Relaxed structures: Pnma HfSi(001) on Fm-3m Au(110)

4 cells of HfSi(001) on 9 of Au(110), with [100] along [1-11]; the film is strained by +3.9% and +0.4% in the plane and −0.9% along its normal. The learned potential PET-MAD placed the film on the substrate, for up to three pairs of terminations. DFT then relaxed up to 6 Å on each side of the interface, with the rest of the substrate held and the rest of the film rigid, and the same atoms of each slab alone.

The interface (72 Au, 40 Hf and 40 Si atoms), relaxed in r2SCAN+rVV10:
152
Lattice="-5.8147 4.1116 0 -8.722 -12.3348 0 0 0 38.4" pbc="T T F"
Au -10.17 -10.283 7.532
Au -13.077 -6.171 7.532
Au -10.17 -6.171 7.532
Au -7.262 -6.171 7.532
Au -10.17 -2.059 7.532
Au -7.262 -2.059 7.532
Au -4.355 -2.059 7.532
Au -7.262 2.052 7.532
Au -4.355 2.052 7.532
Au -11.625 -8.227 8.791
Au -8.717 -8.227 8.791
Au -11.625 -4.115 8.791
Au -8.717 -4.115 8.791
Au -5.81 -4.115 8.791
Au -8.717 -0.004 8.791
Au -5.81 -0.004 8.791
Au -2.903 -0.004 8.791
Au -5.81 4.108 8.791
Au -10.172 -10.28 10.375
Au -13.079 -6.169 10.375
Au -10.172 -6.169 10.375
Au -7.264 -6.169 10.375
Au -10.172 -2.057 10.375
Au -7.264 -2.057 10.375
Au -4.357 -2.057 10.375
Au -7.264 2.054 10.375
Au -4.357 2.054 10.375
Au -11.628 -8.223 11.789
Au -8.72 -8.223 11.789
Au -11.628 -4.111 11.789
Au -8.72 -4.111 11.789
Au -5.813 -4.111 11.789
Au -8.72 0.001 11.789
Au -5.813 0.001 11.789
Au -2.906 0.001 11.789
Au -5.813 4.112 11.789
Au -7.323 -10.313 13.095
Au -10.242 -6.166 13.17
Au -7.248 -2.025 13.175
Au -7.223 -6.076 13.284
Au -4.293 -6.068 13.307
Au -4.303 -2.045 13.305
Au -7.282 1.991 13.307
Au -4.346 1.963 13.315
Au -10.207 -10.36 13.387
Au -8.714 -8.1 14.514
Au -8.851 -4.089 14.605
Au -5.831 -8.017 14.676
Au -5.685 -4.105 14.675
Au -5.869 3.903 14.749
Au -11.686 -8.356 14.804
Au -5.842 -0.066 14.784
Au -2.876 -0.105 14.899
Au -2.844 -3.876 15.05
Au -7.419 -10.237 15.727
Au -10.239 -6.072 15.92
Au -7.387 -2.225 15.88
Au -4.437 1.872 16.19
Au -7.327 -5.365 16.585
Au -4.668 -2.094 16.604
Au -9.737 -8.713 16.949
Au -1.945 -1.645 17.015
Au -4.601 -4.97 17.125
Au -9.375 -11.439 17.207
Au -6.856 -8.007 17.257
Au -9.721 -3.663 17.543
Au -7.563 -0.34 17.738
Au -11.924 -7.045 17.915
Au -4.746 0.067 18.344
Au -11.728 -9.887 18.426
Au -6.889 -3.212 18.403
Au -9.129 -6.36 18.476
Si -9.202 -1.743 19.221
Hf -8.319 -9.446 19.314
Si -13.677 -8.033 19.317
Hf -6.105 -6.234 19.289
Si -11.403 -4.845 19.275
Hf -3.915 -3.095 19.257
Si -6.972 1.428 19.293
Hf -1.839 -0.111 19.389
Hf -9.068 -4.159 20.542
Si -10.68 -9.98 20.628
Hf -11.267 -7.288 20.622
Si -8.466 -6.948 20.65
Si -6.285 -3.815 20.616
Hf -6.895 -1.052 20.558
Si -4.175 -0.73 20.6
Hf -4.75 1.988 20.64
Hf -6.387 -8.394 21.841
Hf -4.206 -5.29 21.811
Hf -8.6 -11.465 21.889
Hf -2.065 -2.208 21.871
Si -9.118 -8.79 22.001
Si -6.926 -5.69 21.97
Si -4.755 -2.597 21.975
Si -2.607 0.486 22.001
Si -12.038 -6.707 23.105
Si -9.847 -3.623 23.071
Si -7.682 -0.542 23.082
Si -5.517 2.547 23.118
Hf -11.521 -9.391 23.189
Hf -9.32 -6.311 23.171
Hf -7.141 -3.227 23.163
Hf -4.988 -0.145 23.185
Hf -8.345 -9.324 24.477
Hf -6.164 -6.241 24.477
Hf -3.984 -3.157 24.477
Hf -1.803 -0.073 24.477
Si -13.621 -7.902 24.562
Si -11.441 -4.818 24.562
Si -9.26 -1.735 24.562
Si -7.08 1.349 24.562
Si -10.714 -9.959 25.689
Si -8.533 -6.875 25.689
Si -6.353 -3.791 25.689
Si -4.172 -0.708 25.689
Hf -11.252 -7.269 25.771
Hf -9.072 -4.186 25.771
Hf -6.891 -1.102 25.771
Hf -4.711 1.982 25.771
Hf -8.616 -11.441 27.085
Si -9.147 -8.752 27.126
Hf -6.435 -8.357 27.085
Si -6.966 -5.669 27.126
Hf -4.255 -5.273 27.085
Si -4.786 -2.585 27.126
Hf -2.074 -2.19 27.085
Si -2.605 0.499 27.126
Hf -11.54 -9.371 28.311
Si -12.072 -6.683 28.298
Hf -9.359 -6.287 28.311
Si -9.892 -3.599 28.298
Hf -7.179 -3.203 28.311
Si -7.711 -0.516 28.298
Hf -4.998 -0.12 28.311
Si -5.531 2.568 28.298
Hf -8.383 -9.291 29.649
Hf -6.202 -6.208 29.649
Hf -4.022 -3.124 29.649
Hf -1.841 -0.04 29.649
Si -13.635 -7.891 29.858
Si -11.455 -4.808 29.858
Si -9.274 -1.724 29.858
Si -7.094 1.36 29.858
Hf -11.078 -7.387 30.761
Hf -8.897 -4.304 30.761
Hf -6.716 -1.22 30.761
Hf -4.536 1.864 30.761
Si -10.678 -9.983 30.857
Si -8.498 -6.899 30.857
Si -6.317 -3.816 30.857
Si -4.136 -0.732 30.857

The strained slab of Pnma HfSi(001) alone (40 Hf and 40 Si atoms), relaxed in r2SCAN+rVV10:
80
Lattice="-5.8147 4.1116 0 -8.722 -12.3348 0 0 0 25.6" pbc="T T F"
Si -13.554 -7.938 7.053
Si -11.373 -4.855 7.053
Si -9.193 -1.771 7.053
Si -7.012 1.313 7.053
Hf -8.128 -9.462 7.164
Hf -5.948 -6.378 7.164
Hf -3.767 -3.295 7.164
Hf -1.587 -0.211 7.164
Si -10.675 -9.974 8.052
Si -8.495 -6.89 8.052
Si -6.314 -3.806 8.052
Si -4.134 -0.723 8.052
Hf -11.271 -7.24 8.276
Hf -9.09 -4.156 8.276
Hf -6.91 -1.073 8.276
Hf -4.729 2.011 8.276
Hf -8.625 -11.423 9.616
Si -9.135 -8.75 9.643
Hf -6.444 -8.339 9.616
Si -6.954 -5.666 9.643
Hf -4.264 -5.256 9.616
Si -4.774 -2.582 9.643
Hf -2.083 -2.172 9.616
Si -2.593 0.501 9.643
Hf -11.494 -9.394 10.819
Si -12.027 -6.704 10.781
Hf -9.313 -6.311 10.819
Si -9.846 -3.62 10.781
Hf -7.133 -3.227 10.819
Si -7.666 -0.537 10.781
Hf -4.952 -0.143 10.819
Si -5.485 2.547 10.781
Hf -8.335 -9.317 12.153
Si -13.611 -7.895 12.237
Hf -6.154 -6.233 12.153
Si -11.431 -4.811 12.237
Hf -3.974 -3.15 12.153
Si -9.25 -1.727 12.237
Hf -1.793 -0.066 12.153
Si -7.07 1.356 12.237
Si -10.704 -9.951 13.364
Hf -11.243 -7.262 13.447
Si -8.523 -6.868 13.364
Hf -9.062 -4.178 13.447
Si -6.343 -3.784 13.364
Hf -6.882 -1.095 13.447
Si -4.162 -0.7 13.364
Hf -4.701 1.989 13.447
Hf -8.606 -11.434 14.761
Si -9.137 -8.745 14.802
Hf -6.425 -8.35 14.761
Si -6.956 -5.662 14.802
Hf -4.245 -5.266 14.761
Si -4.776 -2.578 14.802
Hf -2.064 -2.182 14.761
Si -2.595 0.506 14.802
Hf -11.53 -9.364 15.986
Si -12.062 -6.676 15.973
Hf -9.349 -6.28 15.986
Si -9.882 -3.592 15.973
Hf -7.169 -3.196 15.986
Si -7.701 -0.508 15.973
Hf -4.988 -0.112 15.986
Si -5.521 2.575 15.973
Hf -8.373 -9.284 17.324
Hf -6.193 -6.2 17.324
Hf -4.012 -3.117 17.324
Hf -1.832 -0.033 17.324
Si -13.625 -7.884 17.533
Si -11.445 -4.8 17.533
Si -9.264 -1.717 17.533
Si -7.084 1.367 17.533
Hf -11.068 -7.38 18.436
Hf -8.887 -4.296 18.436
Hf -6.707 -1.213 18.436
Hf -4.526 1.871 18.436
Si -10.668 -9.976 18.533
Si -8.488 -6.892 18.533
Si -6.307 -3.808 18.533
Si -4.127 -0.725 18.533
